Relaxed crystal structures

EuMg2Sb2 (P-3m1), relaxed in r2SCAN:
{"group": "P-3m1", "cell": {"a": 4.702, "c": 7.708}, "sites": [["Eu", "1a", 0, 0, 0], ["Mg", "2d", "1/3", "2/3", 0.3699], ["Sb", "2d", "1/3", "2/3", 0.7474]]}

Ca2EuP2 (P-3m1), relaxed in r2SCAN:
{"group": "P-3m1", "cell": {"a": 4.668, "c": 7.328}, "sites": [["Eu", "1a", 0, 0, 0], ["Ca", "2d", "1/3", "2/3", 0.3508], ["P", "2d", "1/3", "2/3", 0.7629]]}

LaEu2P2 (P-3m1), relaxed in r2SCAN:
{"group": "P-3m1", "cell": {"a": 4.29, "c": 9.956}, "sites": [["La", "1a", 0, 0, 0], ["Eu", "2d", "1/3", "2/3", 0.331], ["P", "2d", "1/3", "2/3", 0.8221]]}

EuMn2P2 (P-3m1), relaxed in r2SCAN:
{"group": "P-3m1", "cell": {"a": 4.09, "c": 6.865}, "sites": [["Eu", "1a", 0, 0, 0], ["Mn", "2d", "1/3", "2/3", 0.3815], ["P", "2d", "1/3", "2/3", 0.7313]]}

EuYb2P2 (P-3m1), relaxed in r2SCAN:
{"group": "P-3m1", "cell": {"a": 4.573, "c": 7.374}, "sites": [["Eu", "1a", 0, 0, 0], ["Yb", "2d", "1/3", "2/3", 0.3566], ["P", "2d", "1/3", "2/3", 0.7597]]}
